Relaxed structures from a DFT study of an adlayer of OH on Sc/Si-terminated ScSi(010) (axes c < a < b)

They can include metastable forms and reference structures, such as a clean host or a free molecule. Learned potentials proposed many of the starting structures, and made any amorphous part.

A slab (H8O8Sc32Si32), relaxed in rev-vdW-DF2 with the first 32 atoms held:
80
Lattice="10.8048 0 0 -0.896 10.7675 0 0 0 25" pbc="T T F"
Sc 0.619 0.673 6
Sc 6.022 0.673 6
Sc 3.096 3.365 6
Sc 8.499 3.365 6
Sc 0.171 6.057 6
Sc 5.574 6.057 6
Sc 2.648 8.749 6
Sc 8.051 8.749 6
Si 3.321 0.673 6.562
Si 8.723 0.673 6.562
Si 0.395 3.365 6.562
Si 5.798 3.365 6.562
Si 2.873 6.057 6.562
Si 8.275 6.057 6.562
Si -0.053 8.749 6.562
Si 5.35 8.749 6.562
Si 4.559 2.019 8.182
Si 9.961 2.019 8.182
Si 1.634 4.711 8.182
Si 7.036 4.711 8.182
Si 4.111 7.403 8.182
Si 9.514 7.403 8.182
Si 1.186 10.095 8.182
Si 6.588 10.095 8.182
Sc 1.858 2.019 8.744
Sc 7.26 2.019 8.744
Sc 4.335 4.711 8.744
Sc 9.738 4.711 8.744
Sc 1.41 7.403 8.744
Sc 6.812 7.403 8.744
Sc 3.887 10.095 8.744
Sc 9.289 10.095 8.744
Sc 4.074 7.389 10.943
Sc 6.611 10.096 10.932
Sc 4.616 1.998 10.959
Sc 10.016 2.057 10.967
Sc 1.611 4.699 10.967
Sc 7.035 4.718 10.969
Sc 9.469 7.418 10.97
Sc 1.222 10.087 10.951
Si 1.924 2.025 11.351
Si 7.329 2.042 11.455
Si 4.35 4.729 11.49
Si 9.714 4.739 11.522
Si 1.367 7.385 11.451
Si 6.749 7.401 11.537
Si 3.92 10.071 11.536
Si 9.289 10.101 11.548
Si 0.787 0.723 12.908
Si 3.151 3.291 12.939
Si 6.216 0.681 13.011
Si 2.593 8.64 13.024
Si 8.518 3.356 13.105
Si 0.12 6.132 13.089
Si 7.958 8.734 13.093
Si 5.505 6.05 13.207
Sc 5.716 3.222 13.828
Sc 2.732 5.855 13.808
Sc 5.213 8.878 13.845
Sc 8.249 6.085 13.91
Sc 9.155 0.736 14.05
Sc 0.014 9.068 14.045
Sc 0.724 3.154 14.403
Sc 3.497 0.647 14.53
O 4.117 9.928 15.323
O 9.301 10.039 15.314
O 4.872 2.143 15.427
O 1.774 4.813 15.396
O 2.103 1.968 15.524
O 10.054 2.068 15.454
O 1.31 9.961 15.472
H 8.7 9.354 15.665
O 8.368 6.108 15.796
H 3.496 9.381 15.846
H 5.521 1.597 15.912
H 1.138 5.381 15.871
H 2.674 2.603 16.002
H 10.515 1.499 16.102
H 0.728 10.465 16.076
H 8.355 5.9 16.737

A slab (H8O8Sc32Si32), relaxed in rev-vdW-DF2 with the first 32 atoms held:
80
Lattice="10.8048 0 0 -0.896 10.7675 0 0 0 25" pbc="T T F"
Sc 0.619 0.673 6
Sc 6.022 0.673 6
Sc 3.096 3.365 6
Sc 8.499 3.365 6
Sc 0.171 6.057 6
Sc 5.574 6.057 6
Sc 2.648 8.749 6
Sc 8.051 8.749 6
Si 3.321 0.673 6.562
Si 8.723 0.673 6.562
Si 0.395 3.365 6.562
Si 5.798 3.365 6.562
Si 2.873 6.057 6.562
Si 8.275 6.057 6.562
Si -0.053 8.749 6.562
Si 5.35 8.749 6.562
Si 4.559 2.019 8.182
Si 9.961 2.019 8.182
Si 1.634 4.711 8.182
Si 7.036 4.711 8.182
Si 4.111 7.403 8.182
Si 9.514 7.403 8.182
Si 1.186 10.095 8.182
Si 6.588 10.095 8.182
Sc 1.858 2.019 8.744
Sc 7.26 2.019 8.744
Sc 4.335 4.711 8.744
Sc 9.738 4.711 8.744
Sc 1.41 7.403 8.744
Sc 6.812 7.403 8.744
Sc 3.887 10.095 8.744
Sc 9.289 10.095 8.744
Sc 4.123 7.353 10.928
Sc 4.559 1.96 10.984
Sc 9.993 2.091 10.96
Sc 1.555 4.68 10.958
Sc 6.961 4.724 10.976
Sc 9.477 7.461 10.966
Sc 1.262 10.115 10.965
Sc 6.659 10.076 10.961
Si 1.878 2.019 11.346
Si 7.268 1.998 11.39
Si 1.401 7.389 11.422
Si 4.246 4.651 11.479
Si 9.664 4.789 11.52
Si 9.348 10.154 11.526
Si 3.974 10.033 11.56
Si 6.809 7.412 11.653
Si 8.355 3.375 12.945
Si 6.225 0.655 13.038
Si 0.764 0.805 13.029
Si 2.993 3.235 13.046
Si 0.061 6.242 13.018
Si 2.701 8.562 13.006
Si 5.372 5.974 13.053
Si 8.198 8.868 13.186
Sc 8.953 0.878 13.817
Sc 2.622 5.834 13.823
Sc 0.167 8.977 13.828
Sc 5.67 3.253 14.024
Sc 5.403 8.677 14.028
Sc 0.106 3.65 14.239
Sc 3.671 0.428 14.255
Sc 7.88 5.811 14.324
O 6.688 7.415 15.288
O 4.176 9.801 15.327
O 4.592 1.955 15.408
O 9.846 2.04 15.372
O 1.577 4.816 15.36
O 9.477 4.883 15.372
O 1.273 9.964 15.385
O 6.701 4.416 15.476
H 7.269 7.986 15.828
H 10.466 1.551 15.943
H 9.027 4.228 15.949
H 1.001 5.375 15.92
H 3.55 9.286 15.875
H 0.746 10.527 15.98
H 5.185 1.522 16.053
H 6.107 4.928 16.058

A slab (H10O10Sc32Si32), relaxed in rev-vdW-DF2 with the first 32 atoms held:
84
Lattice="10.8048 0 0 -0.896 10.7675 0 0 0 25" pbc="T T F"
Sc 0.619 0.673 6
Sc 6.022 0.673 6
Sc 3.096 3.365 6
Sc 8.499 3.365 6
Sc 0.171 6.057 6
Sc 5.574 6.057 6
Sc 2.648 8.749 6
Sc 8.051 8.749 6
Si 3.321 0.673 6.562
Si 8.723 0.673 6.562
Si 0.395 3.365 6.562
Si 5.798 3.365 6.562
Si 2.873 6.057 6.562
Si 8.275 6.057 6.562
Si -0.053 8.749 6.562
Si 5.35 8.749 6.562
Si 4.559 2.019 8.182
Si 9.961 2.019 8.182
Si 1.634 4.711 8.182
Si 7.036 4.711 8.182
Si 4.111 7.403 8.182
Si 9.514 7.403 8.182
Si 1.186 10.095 8.182
Si 6.588 10.095 8.182
Sc 1.858 2.019 8.744
Sc 7.26 2.019 8.744
Sc 4.335 4.711 8.744
Sc 9.738 4.711 8.744
Sc 1.41 7.403 8.744
Sc 6.812 7.403 8.744
Sc 3.887 10.095 8.744
Sc 9.289 10.095 8.744
Sc 4.553 1.976 10.994
Sc 9.988 2.071 10.954
Sc 1.591 4.701 10.995
Sc 7.018 4.716 10.969
Sc 4.118 7.385 10.969
Sc 9.479 7.411 10.98
Sc 1.235 10.126 10.954
Sc 6.599 10.061 10.979
Si 1.877 2.04 11.448
Si 7.255 1.984 11.416
Si 4.3 4.673 11.373
Si 1.375 7.395 11.416
Si 9.705 4.762 11.541
Si 3.94 10.067 11.541
Si 9.292 10.098 11.466
Si 6.816 7.407 11.641
Si 0.634 0.69 12.93
Si 8.416 3.324 12.95
Si 3.129 3.399 12.99
Si 5.447 5.919 12.972
Si 2.615 8.663 12.95
Si 6.165 0.651 13.057
Si 0.138 6.198 13.057
Si 8.137 8.843 13.167
Sc 8.901 0.828 13.828
Sc 0.086 8.939 13.827
Sc 5.732 3.231 14.042
Sc 2.744 5.98 14.042
Sc 7.959 5.768 14.304
Sc 5.088 8.408 14.303
Sc 3.36 0.626 14.452
Sc 0.347 3.398 14.453
O 1.846 2.005 15.292
O 9.575 4.731 15.283
O 6.732 7.317 15.318
O 3.921 9.933 15.283
O 9.804 1.901 15.403
O 1.079 9.931 15.401
O 4.638 2.052 15.463
O 6.805 4.383 15.474
O 1.661 4.792 15.463
O 3.799 7.147 15.476
H 7.349 7.987 15.674
H 2.411 2.616 15.81
H 9.065 4.095 15.831
H 3.333 9.37 15.833
H 10.455 1.405 15.935
H 0.531 10.545 15.925
H 5.243 1.507 16.003
H 1.069 5.348 16.005
H 6.266 4.863 16.13
H 4.317 6.653 16.137

A slab (H10O10Sc32Si32), relaxed in rev-vdW-DF2 with the first 32 atoms held:
84
Lattice="10.8048 0 0 -0.896 10.7675 0 0 0 25" pbc="T T F"
Sc 0.619 0.673 6
Sc 6.022 0.673 6
Sc 3.096 3.365 6
Sc 8.499 3.365 6
Sc 0.171 6.057 6
Sc 5.574 6.057 6
Sc 2.648 8.749 6
Sc 8.051 8.749 6
Si 3.321 0.673 6.562
Si 8.723 0.673 6.562
Si 0.395 3.365 6.562
Si 5.798 3.365 6.562
Si 2.873 6.057 6.562
Si 8.275 6.057 6.562
Si -0.053 8.749 6.562
Si 5.35 8.749 6.562
Si 4.559 2.019 8.182
Si 9.961 2.019 8.182
Si 1.634 4.711 8.182
Si 7.036 4.711 8.182
Si 4.111 7.403 8.182
Si 9.514 7.403 8.182
Si 1.186 10.095 8.182
Si 6.588 10.095 8.182
Sc 1.858 2.019 8.744
Sc 7.26 2.019 8.744
Sc 4.335 4.711 8.744
Sc 9.738 4.711 8.744
Sc 1.41 7.403 8.744
Sc 6.812 7.403 8.744
Sc 3.887 10.095 8.744
Sc 9.289 10.095 8.744
Sc 9.536 7.373 10.94
Sc 4.51 2.025 10.984
Sc 9.938 2.011 10.959
Sc 7.033 4.651 10.991
Sc 1.614 4.771 10.983
Sc 4.153 7.425 10.993
Sc 6.588 10.016 10.965
Sc 1.209 10.17 10.975
Si 4.329 4.725 11.34
Si 3.902 10.119 11.32
Si 9.303 10.08 11.432
Si 7.221 1.944 11.47
Si 1.809 2.088 11.595
Si 9.72 4.673 11.572
Si 6.867 7.336 11.591
Si 1.443 7.479 11.555
Si 5.933 0.567 13.02
Si 0.463 0.687 13.044
Si 3.128 3.593 12.996
Si 5.48 5.917 13.003
Si 0.105 6.168 13.005
Si 8.281 8.678 13.046
Si 2.817 8.948 13.006
Si 8.461 3.154 13.059
Sc 8.54 0.419 13.83
Sc 5.768 3.238 14.034
Sc 0.291 8.912 14.039
Sc 5.584 8.481 14.247
Sc 3.112 0.994 14.26
Sc 0.568 3.749 14.321
Sc 8.095 5.685 14.288
Sc 2.72 6.412 14.311
O 1.672 2.267 15.33
O 9.675 4.642 15.334
O 7.025 7.196 15.346
O 4.534 2.14 15.43
O 1.292 7.647 15.374
O 6.704 10.065 15.382
O 1.253 10.317 15.45
O 6.874 4.322 15.478
O 4.169 7.519 15.502
O 1.789 4.986 15.554
H 7.563 7.873 15.804
H 1.528 0.125 15.939
H 2.243 2.811 15.914
H 9.153 4.034 15.896
H 1.781 8.273 15.949
H 6.088 10.582 15.932
H 6.354 4.869 16.096
H 1.192 5.556 16.082
H 4.687 6.998 16.145
H 4.981 1.705 16.177

A slab (H10O10Sc32Si32), relaxed in rev-vdW-DF2 with the first 32 atoms held:
84
Lattice="10.8048 0 0 -0.896 10.7675 0 0 0 25" pbc="T T F"
Sc 0.619 0.673 6
Sc 6.022 0.673 6
Sc 3.096 3.365 6
Sc 8.499 3.365 6
Sc 0.171 6.057 6
Sc 5.574 6.057 6
Sc 2.648 8.749 6
Sc 8.051 8.749 6
Si 3.321 0.673 6.562
Si 8.723 0.673 6.562
Si 0.395 3.365 6.562
Si 5.798 3.365 6.562
Si 2.873 6.057 6.562
Si 8.275 6.057 6.562
Si -0.053 8.749 6.562
Si 5.35 8.749 6.562
Si 4.559 2.019 8.182
Si 9.961 2.019 8.182
Si 1.634 4.711 8.182
Si 7.036 4.711 8.182
Si 4.111 7.403 8.182
Si 9.514 7.403 8.182
Si 1.186 10.095 8.182
Si 6.588 10.095 8.182
Sc 1.858 2.019 8.744
Sc 7.26 2.019 8.744
Sc 4.335 4.711 8.744
Sc 9.738 4.711 8.744
Sc 1.41 7.403 8.744
Sc 6.812 7.403 8.744
Sc 3.887 10.095 8.744
Sc 9.289 10.095 8.744
Sc 4.501 1.988 10.963
Sc 9.908 2.034 10.993
Sc 1.605 4.745 10.957
Sc 7.043 4.675 10.97
Sc 4.166 7.416 10.98
Sc 9.558 7.385 10.964
Sc 6.584 10.024 10.984
Sc 1.205 10.163 10.965
Si 4.33 4.704 11.405
Si 1.455 7.483 11.431
Si 3.895 10.084 11.368
Si 9.293 10.088 11.394
Si 7.213 1.968 11.533
Si 1.804 2.077 11.537
Si 9.719 4.709 11.597
Si 6.864 7.332 11.582
Si 5.936 0.531 13.038
Si 0.485 0.664 12.976
Si 3.029 3.559 13.003
Si 5.569 5.871 13.039
Si 0.347 6.115 12.957
Si 8.257 8.723 13.002
Si 2.728 8.819 13.003
Si 8.335 3.361 13.118
Sc 5.57 3.146 13.812
Sc 8.569 0.522 13.986
Sc 0.161 8.885 14.007
Sc 2.982 6.27 14.136
Sc 3.051 0.907 14.25
Sc 5.711 8.512 14.289
Sc -0.066 2.952 14.586
Sc 8.966 6.335 14.61
O 7.124 7.117 15.292
O 4.585 2.092 15.373
O 1.731 2.241 15.375
O 1.278 10.132 15.403
O 6.611 10.058 15.435
O 10.157 4.761 15.468
O 4.26 7.51 15.456
O 9.565 1.568 15.573
O -0.621 7.68 15.581
H 0.232 5.177 15.742
H 5.187 1.476 15.834
H 2.341 2.883 15.79
O 1.818 5.916 15.804
H 6.526 6.564 15.832
H 0.176 7.239 15.96
H 3.67 8.096 15.966
H 7.216 9.645 16.081
H 0.708 10.542 16.083
H 8.992 1.894 16.29
H 2.275 5.89 16.663

A slab (H10O10Sc32Si32), relaxed in rev-vdW-DF2 with the first 32 atoms held:
84
Lattice="10.8048 0 0 -0.896 10.7675 0 0 0 25" pbc="T T F"
Sc 0.619 0.673 6
Sc 6.022 0.673 6
Sc 3.096 3.365 6
Sc 8.499 3.365 6
Sc 0.171 6.057 6
Sc 5.574 6.057 6
Sc 2.648 8.749 6
Sc 8.051 8.749 6
Si 3.321 0.673 6.562
Si 8.723 0.673 6.562
Si 0.395 3.365 6.562
Si 5.798 3.365 6.562
Si 2.873 6.057 6.562
Si 8.275 6.057 6.562
Si -0.053 8.749 6.562
Si 5.35 8.749 6.562
Si 4.559 2.019 8.182
Si 9.961 2.019 8.182
Si 1.634 4.711 8.182
Si 7.036 4.711 8.182
Si 4.111 7.403 8.182
Si 9.514 7.403 8.182
Si 1.186 10.095 8.182
Si 6.588 10.095 8.182
Sc 1.858 2.019 8.744
Sc 7.26 2.019 8.744
Sc 4.335 4.711 8.744
Sc 9.738 4.711 8.744
Sc 1.41 7.403 8.744
Sc 6.812 7.403 8.744
Sc 3.887 10.095 8.744
Sc 9.289 10.095 8.744
Sc 4.533 1.993 10.998
Sc 9.961 2.045 10.954
Sc 1.584 4.741 10.989
Sc 7.003 4.677 10.954
Sc 4.12 7.389 10.972
Sc 9.498 7.41 10.966
Sc 6.612 10.04 10.984
Sc 1.23 10.143 10.962
Si 4.294 4.677 11.334
Si 3.947 10.09 11.417
Si 9.301 10.084 11.446
Si 7.224 1.941 11.486
Si 1.861 2.072 11.517
Si 9.688 4.731 11.457
Si 1.395 7.432 11.549
Si 6.844 7.377 11.636
Si 0.574 0.68 12.946
Si 8.418 3.337 12.938
Si 3.071 3.578 13.016
Si 5.438 5.89 12.959
Si 0.023 6.113 13.002
Si 2.745 8.848 12.992
Si 6.053 0.535 13.141
Si 8.204 8.823 13.16
Sc 8.838 0.825 13.835
Sc 5.704 3.216 14.011
Sc 0.234 8.865 14.025
Sc 5.325 8.275 14.108
Sc 3.126 0.927 14.255
Sc 7.961 5.723 14.339
Sc 2.49 6.255 14.359
Sc 0.201 3.497 14.526
O 1.695 2.169 15.326
O 9.704 1.894 15.413
O 4.53 2.09 15.422
O 9.483 4.74 15.446
O 6.852 7.28 15.355
O 1.14 7.566 15.399
O 1.273 10.233 15.43
O 6.752 4.325 15.466
O 4.003 7.341 15.469
O 1.525 4.846 15.586
H 7.481 7.942 15.703
H 10.373 1.414 15.935
H 2.252 2.781 15.851
H 1.609 0.042 15.985
H 5.086 1.576 16.035
H 8.954 4.106 15.975
H 1.661 8.177 15.962
H 6.208 4.785 16.129
H 0.929 5.426 16.105
H 4.538 6.867 16.132

A slab (H12O12Sc32Si32), relaxed in rev-vdW-DF2 with the first 32 atoms held:
88
Lattice="10.8048 0 0 -0.896 10.7675 0 0 0 25" pbc="T T F"
Sc 0.619 0.673 6
Sc 6.022 0.673 6
Sc 3.096 3.365 6
Sc 8.499 3.365 6
Sc 0.171 6.057 6
Sc 5.574 6.057 6
Sc 2.648 8.749 6
Sc 8.051 8.749 6
Si 3.321 0.673 6.562
Si 8.723 0.673 6.562
Si 0.395 3.365 6.562
Si 5.798 3.365 6.562
Si 2.873 6.057 6.562
Si 8.275 6.057 6.562
Si -0.053 8.749 6.562
Si 5.35 8.749 6.562
Si 4.559 2.019 8.182
Si 9.961 2.019 8.182
Si 1.634 4.711 8.182
Si 7.036 4.711 8.182
Si 4.111 7.403 8.182
Si 9.514 7.403 8.182
Si 1.186 10.095 8.182
Si 6.588 10.095 8.182
Sc 1.858 2.019 8.744
Sc 7.26 2.019 8.744
Sc 4.335 4.711 8.744
Sc 9.738 4.711 8.744
Sc 1.41 7.403 8.744
Sc 6.812 7.403 8.744
Sc 3.887 10.095 8.744
Sc 9.289 10.095 8.744
Sc 4.546 2.004 10.991
Sc 9.976 2.034 10.991
Sc 1.62 4.697 10.99
Sc 7.05 4.727 10.99
Sc 4.126 7.418 10.99
Sc 9.501 7.388 10.991
Sc 1.2 10.111 10.99
Sc 6.575 10.08 10.99
Si 7.262 2.021 11.396
Si 4.335 4.71 11.396
Si 1.412 7.404 11.396
Si 9.289 10.094 11.396
Si 1.858 2.019 11.546
Si 9.739 4.712 11.546
Si 6.812 7.402 11.546
Si 3.889 10.096 11.546
Si 0.557 0.605 12.994
Si 6.085 0.742 12.995
Si 8.438 3.298 12.988
Si 3.159 3.432 12.988
Si 5.511 5.988 12.994
Si 0.235 6.125 12.995
Si 2.588 8.682 12.988
Si 8.114 8.816 12.987
Sc 8.724 0.673 14.079
Sc 5.798 3.365 14.079
Sc 2.873 6.057 14.079
Sc -0.052 8.749 14.079
Sc 3.322 0.673 14.506
Sc 0.395 3.366 14.505
Sc 8.277 6.056 14.506
Sc 5.35 8.75 14.505
O 1.843 2.002 15.367
O 9.754 4.728 15.372
O 6.797 7.386 15.366
O 3.904 10.113 15.371
O 9.869 1.862 15.452
O 4.709 2.126 15.452
O 6.888 4.605 15.452
O 1.728 4.869 15.452
O 4.019 7.245 15.452
O 9.663 7.51 15.452
O 1.037 9.989 15.452
O 6.682 10.253 15.452
H 1.256 1.363 15.827
H 10.342 5.366 15.831
H 6.21 6.747 15.825
H 4.491 10.75 15.831
H 9.323 2.38 16.072
H 4.146 2.626 16.072
H 7.448 4.104 16.073
H 2.273 4.35 16.073
H 3.473 7.764 16.072
H 9.101 8.01 16.072
H 1.599 9.488 16.073
H 7.227 9.734 16.073

A slab (H12O12Sc32Si32), relaxed in rev-vdW-DF2 with the first 32 atoms held:
88
Lattice="10.8048 0 0 -0.896 10.7675 0 0 0 25" pbc="T T F"
Sc 0.619 0.673 6
Sc 6.022 0.673 6
Sc 3.096 3.365 6
Sc 8.499 3.365 6
Sc 0.171 6.057 6
Sc 5.574 6.057 6
Sc 2.648 8.749 6
Sc 8.051 8.749 6
Si 3.321 0.673 6.562
Si 8.723 0.673 6.562
Si 0.395 3.365 6.562
Si 5.798 3.365 6.562
Si 2.873 6.057 6.562
Si 8.275 6.057 6.562
Si -0.053 8.749 6.562
Si 5.35 8.749 6.562
Si 4.559 2.019 8.182
Si 9.961 2.019 8.182
Si 1.634 4.711 8.182
Si 7.036 4.711 8.182
Si 4.111 7.403 8.182
Si 9.514 7.403 8.182
Si 1.186 10.095 8.182
Si 6.588 10.095 8.182
Sc 1.858 2.019 8.744
Sc 7.26 2.019 8.744
Sc 4.335 4.711 8.744
Sc 9.738 4.711 8.744
Sc 1.41 7.403 8.744
Sc 6.812 7.403 8.744
Sc 3.887 10.095 8.744
Sc 9.289 10.095 8.744
Sc 4.548 1.993 10.984
Sc 9.961 2.042 11
Sc 1.595 4.674 10.977
Sc 7.031 4.744 10.995
Sc 4.127 7.417 10.965
Sc 9.513 7.394 10.989
Sc 1.219 10.073 11.014
Sc 6.584 10.12 10.979
Si 7.262 2.042 11.365
Si 1.438 7.381 11.419
Si 9.302 10.105 11.379
Si 1.841 1.976 11.464
Si 4.325 4.723 11.469
Si 6.81 7.438 11.504
Si 9.708 4.714 11.558
Si 3.905 10.071 11.64
Si 3.089 3.323 12.931
Si 0.576 0.593 12.989
Si 6.076 0.852 13.007
Si 8.334 3.344 13.01
Si 0.22 6.112 12.996
Si 5.521 6.119 12.996
Si 8.128 8.841 12.961
Si 2.65 8.552 13.086
Sc 8.768 0.753 14.034
Sc 2.828 5.727 14.079
Sc -0.019 8.741 14.089
Sc 5.566 3.561 14.332
Sc 5.585 9.076 14.298
Sc 3.338 0.639 14.504
Sc 0.303 3.325 14.49
Sc 8.23 6.179 14.482
O 1.794 1.93 15.286
O 9.658 4.758 15.295
O 3.998 10.056 15.318
O 6.76 7.611 15.375
O 9.855 1.867 15.48
O 4.63 2.047 15.521
O 1.535 4.762 15.458
O 4.182 4.819 15.481
O 6.923 4.787 15.543
O 9.639 7.557 15.456
O 1.106 9.942 15.462
O 6.775 10.437 15.465
H 1.231 1.302 15.786
H 10.279 5.342 15.78
H 6.253 6.986 15.927
H 4.487 10.695 15.882
H 2.19 4.32 16.035
H 7.616 4.277 16.005
H 4.84 5.303 16.013
H 1.708 9.393 16
H 9.283 2.328 16.12
H 4.04 2.579 16.093
H 9.095 8.086 16.069
H 7.288 9.898 16.094

A slab (H12O12Sc32Si32), relaxed in rev-vdW-DF2 with the first 32 atoms held:
88
Lattice="10.8048 0 0 -0.896 10.7675 0 0 0 25" pbc="T T F"
Sc 0.619 0.673 6
Sc 6.022 0.673 6
Sc 3.096 3.365 6
Sc 8.499 3.365 6
Sc 0.171 6.057 6
Sc 5.574 6.057 6
Sc 2.648 8.749 6
Sc 8.051 8.749 6
Si 3.321 0.673 6.562
Si 8.723 0.673 6.562
Si 0.395 3.365 6.562
Si 5.798 3.365 6.562
Si 2.873 6.057 6.562
Si 8.275 6.057 6.562
Si -0.053 8.749 6.562
Si 5.35 8.749 6.562
Si 4.559 2.019 8.182
Si 9.961 2.019 8.182
Si 1.634 4.711 8.182
Si 7.036 4.711 8.182
Si 4.111 7.403 8.182
Si 9.514 7.403 8.182
Si 1.186 10.095 8.182
Si 6.588 10.095 8.182
Sc 1.858 2.019 8.744
Sc 7.26 2.019 8.744
Sc 4.335 4.711 8.744
Sc 9.738 4.711 8.744
Sc 1.41 7.403 8.744
Sc 6.812 7.403 8.744
Sc 3.887 10.095 8.744
Sc 9.289 10.095 8.744
Sc 4.532 2.027 10.982
Sc 9.977 2.021 10.976
Sc 1.644 4.714 10.987
Sc 7.056 4.708 11.005
Sc 4.131 7.423 10.999
Sc 9.508 7.377 10.988
Sc 6.564 10.049 10.96
Sc 1.178 10.128 11.008
Si 7.268 2.005 11.419
Si 4.351 4.729 11.355
Si 1.426 7.425 11.439
Si 3.875 10.112 11.439
Si 9.277 10.105 11.411
Si 9.746 4.672 11.543
Si 1.839 2.034 11.633
Si 6.815 7.375 11.554
Si 6.018 0.716 12.944
Si 8.479 3.228 13.049
Si 3.208 3.506 12.996
Si 5.472 5.978 13.009
Si 0.204 6.103 12.957
Si 8.158 8.749 12.988
Si 2.647 8.796 12.963
Si 0.505 0.587 13.078
Sc 8.572 0.505 13.828
Sc 5.856 3.368 14.084
Sc 0.672 3.62 14.302
Sc 2.786 6.31 14.327
Sc 0.104 8.658 14.349
Sc 3.393 0.762 14.511
Sc 8.315 6.02 14.491
Sc 5.38 8.807 14.473
O 1.858 2.136 15.285
O 9.81 4.564 15.285
O 6.847 7.42 15.299
O 3.976 10.207 15.404
O 6.77 10.277 15.413
O 4.688 2.249 15.478
O 7.021 4.527 15.474
O 1.897 4.82 15.536
O 1.391 7.435 15.523
O 9.521 7.468 15.508
O 1.152 10.167 15.532
O 4.145 7.42 15.557
H 9.194 3.969 15.757
H 7.465 8.001 15.791
H 7.013 0.016 15.932
H 1.436 0.063 15.91
H 2.392 2.734 15.853
H 4.857 6.894 15.969
H 3.449 9.627 15.988
H 5.212 1.724 16.112
H 6.483 5.011 16.128
H 1.336 5.372 16.118
H 10.176 6.997 16.062
H 1.896 8.019 16.119

A slab (H12O12Sc32Si32), relaxed in rev-vdW-DF2 with the first 32 atoms held:
88
Lattice="10.8048 0 0 -0.896 10.7675 0 0 0 25" pbc="T T F"
Sc 0.619 0.673 6
Sc 6.022 0.673 6
Sc 3.096 3.365 6
Sc 8.499 3.365 6
Sc 0.171 6.057 6
Sc 5.574 6.057 6
Sc 2.648 8.749 6
Sc 8.051 8.749 6
Si 3.321 0.673 6.562
Si 8.723 0.673 6.562
Si 0.395 3.365 6.562
Si 5.798 3.365 6.562
Si 2.873 6.057 6.562
Si 8.275 6.057 6.562
Si -0.053 8.749 6.562
Si 5.35 8.749 6.562
Si 4.559 2.019 8.182
Si 9.961 2.019 8.182
Si 1.634 4.711 8.182
Si 7.036 4.711 8.182
Si 4.111 7.403 8.182
Si 9.514 7.403 8.182
Si 1.186 10.095 8.182
Si 6.588 10.095 8.182
Sc 1.858 2.019 8.744
Sc 7.26 2.019 8.744
Sc 4.335 4.711 8.744
Sc 9.738 4.711 8.744
Sc 1.41 7.403 8.744
Sc 6.812 7.403 8.744
Sc 3.887 10.095 8.744
Sc 9.289 10.095 8.744
Sc 4.559 2 11.007
Sc 10 2.049 10.963
Sc 1.613 4.688 10.998
Sc 7.024 4.736 10.984
Sc 4.104 7.393 10.986
Sc 9.476 7.407 11.003
Sc 1.208 10.101 10.987
Sc 6.59 10.075 10.973
Si 7.272 2.003 11.419
Si 4.319 4.695 11.365
Si 1.388 7.385 11.429
Si 9.28 10.106 11.405
Si 9.712 4.719 11.454
Si 3.922 10.085 11.542
Si 1.884 2.018 11.552
Si 6.793 7.422 11.624
Si 0.619 0.567 12.977
Si 6.15 0.693 13.042
Si 8.438 3.362 12.958
Si 3.156 3.472 13.02
Si 5.44 5.952 12.992
Si 0.129 6.068 12.952
Si 2.592 8.715 12.96
Si 8.128 8.872 13.079
Sc 8.874 0.841 13.829
Sc 5.788 3.303 14.084
Sc 2.595 6.112 14.339
Sc 5.098 8.51 14.274
Sc 0.022 8.571 14.351
Sc 3.376 0.633 14.48
Sc 0.348 3.345 14.487
Sc 8.162 6.003 14.517
O 1.864 1.989 15.289
O 9.634 4.634 15.346
O 6.692 7.458 15.298
O 4.02 10.036 15.319
O 9.771 1.848 15.42
O 4.681 2.098 15.459
O 6.885 4.498 15.482
O 1.66 4.649 15.549
O 3.967 7.224 15.549
O 1.263 7.311 15.52
O 9.386 7.468 15.522
O 1.157 10.043 15.526
H 2.392 2.632 15.807
H 9.055 3.998 15.817
H 7.346 8.023 15.76
H 10.371 1.323 15.982
H 5.278 1.529 15.984
H 4.687 6.746 16
H 3.516 9.516 15.978
H 0.609 10.725 15.959
H 1.105 5.228 16.111
H 10.006 6.96 16.086
H 1.816 7.881 16.089
H 6.342 4.907 16.179
